Relaxed surfaces of Ni24AlSi4Fe3 (Pm-3m)

Miller indices refer to the conventional cell with roughly a = 7.0 Å. A slab's termination, or an adsorbate's site, needn't be the most stable one. Unless it was free, the lattice is the bulk crystal's, which may come from another functional.

A (111) slab (3 Al, 9 Fe, 72 Ni and 12 Si atoms, net moment 60.6 μB), relaxed in r2SCAN with the first 32 atoms held:
96
Lattice="9.8781 0 0 4.939 8.5547 0 0 0 24.2353" pbc="T T F"
Si 2.47 1.426 11.112
Ni 4.939 1.419 11.121
Si 7.409 1.426 11.112
Ni 9.878 1.432 11.103
Ni 3.699 3.568 11.121
Ni 6.179 3.568 11.121
Ni 8.646 3.569 11.112
Ni 11.11 3.569 11.112
Si 4.939 5.703 11.112
Ni 7.414 5.703 11.112
Si 9.878 5.703 11.112
Ni 12.342 5.703 11.112
Ni 6.179 7.839 11.103
Ni 8.646 7.837 11.112
Ni 11.11 7.837 11.112
Ni 13.577 7.839 11.103
Al 0 0 13.128
Ni 2.481 0 13.128
Fe 4.939 0 13.128
Ni 7.397 0 13.128
Ni 1.24 2.148 13.128
Ni 3.707 2.14 13.133
Ni 6.171 2.14 13.133
Ni 8.638 2.148 13.128
Fe 2.47 4.277 13.128
Ni 4.939 4.274 13.133
Fe 7.409 4.277 13.128
Ni 9.878 4.28 13.124
Ni 3.699 6.406 13.128
Ni 6.179 6.406 13.128
Ni 8.646 6.415 13.124
Ni 11.11 6.415 13.124
Si 0 0 7.144
Ni 2.469 0.003 7.092
Si 4.939 0.005 7.15
Ni 7.409 0.003 7.092
Ni 1.237 2.137 7.092
Ni 3.704 2.139 7.098
Ni 6.174 2.139 7.098
Ni 8.641 2.137 7.092
Si 2.474 4.275 7.15
Ni 4.939 4.278 7.098
Si 7.404 4.275 7.15
Ni 9.878 4.281 7.093
Ni 3.707 6.415 7.092
Ni 6.171 6.415 7.092
Ni 8.646 6.414 7.093
Ni 11.11 6.414 7.093
Ni 1.24 0.716 9.101
Ni 3.692 0.708 9.109
Ni 6.186 0.708 9.109
Ni 8.638 0.716 9.101
Ni 2.459 2.843 9.109
Ni 7.419 2.843 9.109
Al 4.939 2.852 9.08
Fe 9.878 2.85 9.056
Ni 3.707 5.004 9.109
Ni 6.172 5.004 9.109
Ni 8.651 4.995 9.107
Ni 11.105 4.995 9.107
Ni 4.939 7.123 9.101
Fe 7.408 7.129 9.056
Ni 9.878 7.12 9.107
Fe 12.349 7.129 9.056
Ni 3.7 0.721 15.146
Ni 6.178 0.721 15.146
Ni 2.474 2.844 15.146
Ni 7.404 2.844 15.146
Si 4.939 2.852 15.134
Si 9.878 2.853 15.132
Ni 3.713 4.99 15.146
Ni 6.165 4.99 15.146
Ni 8.648 4.993 15.132
Ni 11.108 4.993 15.132
Si 7.41 7.128 15.132
Ni 9.878 7.123 15.132
Si 12.346 7.128 15.132
Ni 1.25 0.721 15.157
Ni 8.629 0.721 15.157
Ni 4.939 7.112 15.157
Ni 9.878 1.446 17.106
Ni 4.939 1.454 17.098
Ni 8.661 3.544 17.093
Ni 11.095 3.544 17.093
Ni 3.729 3.55 17.098
Ni 6.149 3.55 17.098
Ni 7.399 5.729 17.093
Ni 12.357 5.729 17.093
Ni 6.191 7.832 17.106
Ni 8.617 7.837 17.093
Ni 11.14 7.837 17.093
Ni 13.565 7.832 17.106
Fe 2.468 1.425 17.214
Fe 7.41 1.425 17.214
Fe 4.939 5.705 17.214
Al 9.878 5.703 17.319

A (100) slab (2 Al, 6 Fe, 48 Ni and 8 Si atoms, net moment 40.1 μB), relaxed in r2SCAN with the first 32 atoms held:
64
Lattice="6.9849 0 0 0 6.9849 0 0 0 26.3599" pbc="T T F"
Si 0 0 10.562
Fe 3.492 0 10.562
Ni 1.75 1.75 10.562
Ni 5.235 1.75 10.562
Fe 0 3.492 10.562
Si 3.492 3.492 10.562
Ni 1.75 5.235 10.562
Ni 5.235 5.235 10.562
Ni 1.754 0 12.301
Ni 5.231 0 12.301
Ni 3.492 1.75 12.305
Ni 0 1.754 12.301
Ni 1.75 3.492 12.305
Ni 5.235 3.492 12.305
Ni 0 5.231 12.301
Ni 3.492 5.235 12.305
Al 0 0 14.055
Si 3.492 0 14.055
Ni 1.754 1.754 14.055
Ni 5.231 1.754 14.055
Si 0 3.492 14.055
Fe 3.492 3.492 14.055
Ni 1.754 5.231 14.055
Ni 5.231 5.231 14.055
Ni 1.754 0 15.809
Ni 5.231 0 15.809
Ni 3.492 1.75 15.805
Ni 0 1.754 15.809
Ni 1.75 3.492 15.805
Ni 5.235 3.492 15.805
Ni 0 5.231 15.809
Ni 3.492 5.235 15.805
Al 0 0 7.038
Fe 3.492 3.492 7.032
Ni 1.743 1.743 7.081
Ni 5.242 1.743 7.081
Ni 1.743 5.242 7.081
Ni 5.242 5.242 7.081
Si 3.492 0 7.241
Si 0 3.492 7.241
Ni 1.734 0 8.827
Ni 5.251 0 8.827
Ni 0 1.734 8.827
Ni 3.492 1.773 8.809
Ni 1.773 3.492 8.809
Ni 5.212 3.492 8.809
Ni 3.492 5.212 8.809
Ni 0 5.251 8.827
Si 0 0 17.54
Ni 1.747 1.747 17.535
Ni 5.237 1.747 17.535
Si 3.492 3.492 17.547
Ni 1.747 5.237 17.535
Ni 5.237 5.237 17.535
Fe 3.492 0 17.614
Fe 0 3.492 17.614
Ni 1.719 0 19.206
Ni 5.266 0 19.206
Ni 0 1.719 19.206
Ni 3.492 1.773 19.208
Ni 1.773 3.492 19.208
Ni 5.212 3.492 19.208
Ni 3.492 5.212 19.208
Ni 0 5.266 19.206

A (110) slab (3 Al, 9 Fe, 72 Ni and 12 Si atoms, net moment 60.2 μB), relaxed in r2SCAN with the first 40 atoms held:
96
Lattice="6.9849 0 0 0 9.8781 0 0 0 28.9571" pbc="T T F"
Al 0 0 12.009
Si 3.492 0 12.009
Ni 0 2.481 12.009
Ni 3.492 2.475 12.009
Fe 0 4.939 12.009
Si 3.492 4.939 12.009
Ni 0 7.397 12.009
Ni 3.492 7.403 12.009
Ni 1.754 1.24 13.249
Ni 5.231 1.24 13.249
Ni 1.75 3.707 13.241
Ni 5.235 3.707 13.241
Ni 1.75 6.171 13.241
Ni 5.235 6.171 13.241
Ni 1.754 8.638 13.249
Ni 5.231 8.638 13.249
Ni 0 0 14.49
Ni 3.492 0 14.484
Si 0 2.47 14.479
Fe 3.492 2.47 14.479
Ni 0 4.939 14.467
Ni 3.492 4.939 14.473
Si 0 7.409 14.479
Fe 3.492 7.409 14.479
Ni 1.75 1.232 15.716
Ni 5.235 1.232 15.716
Ni 1.754 3.699 15.708
Ni 5.231 3.699 15.708
Ni 1.754 6.179 15.708
Ni 5.231 6.179 15.708
Ni 1.75 8.646 15.716
Ni 5.235 8.646 15.716
Fe 0 0 16.948
Si 3.492 0 16.948
Ni 0 2.458 16.948
Ni 3.492 2.464 16.948
Al 0 4.939 16.948
Si 3.492 4.939 16.948
Ni 0 7.42 16.948
Ni 3.492 7.414 16.948
Fe 0 0 7.124
Al 0 4.939 7.102
Ni 0 2.469 7.269
Ni 0 7.409 7.269
Ni 1.731 1.231 8.335
Ni 5.254 1.231 8.335
Ni 1.731 8.647 8.335
Ni 5.254 8.647 8.335
Ni 1.738 3.695 8.359
Ni 5.247 3.695 8.359
Ni 1.738 6.183 8.359
Ni 5.247 6.183 8.359
Ni 0 0 9.52
Ni 3.492 0 9.519
Fe 3.492 2.468 9.451
Ni 3.492 4.939 9.539
Fe 3.492 7.41 9.451
Si 0 2.475 9.597
Ni 0 4.939 9.581
Si 0 7.404 9.597
Ni 1.77 1.242 10.778
Ni 5.215 1.242 10.778
Ni 1.766 3.702 10.786
Ni 5.219 3.702 10.786
Ni 1.766 6.176 10.786
Ni 5.219 6.176 10.786
Ni 1.77 8.636 10.778
Ni 5.215 8.636 10.778
Ni 1.735 1.237 18.178
Ni 5.25 1.237 18.178
Ni 1.742 3.696 18.185
Ni 5.243 3.696 18.185
Ni 1.742 6.182 18.185
Ni 5.243 6.182 18.185
Ni 1.735 8.641 18.178
Ni 5.25 8.641 18.178
Ni 3.492 0 19.325
Ni 3.492 4.939 19.329
Ni 0 0 19.443
Si 0 2.472 19.484
Fe 3.492 2.469 19.457
Ni 0 4.939 19.46
Si 0 7.406 19.484
Fe 3.492 7.409 19.457
Ni 1.725 1.237 20.634
Ni 5.26 1.237 20.634
Ni 1.731 3.702 20.637
Ni 5.254 3.702 20.637
Ni 1.731 6.176 20.637
Ni 5.254 6.176 20.637
Ni 1.725 8.641 20.634
Ni 5.26 8.641 20.634
Si 3.492 0 21.626
Si 3.492 4.939 21.627
Ni 3.492 2.461 21.823
Ni 3.492 7.417 21.823
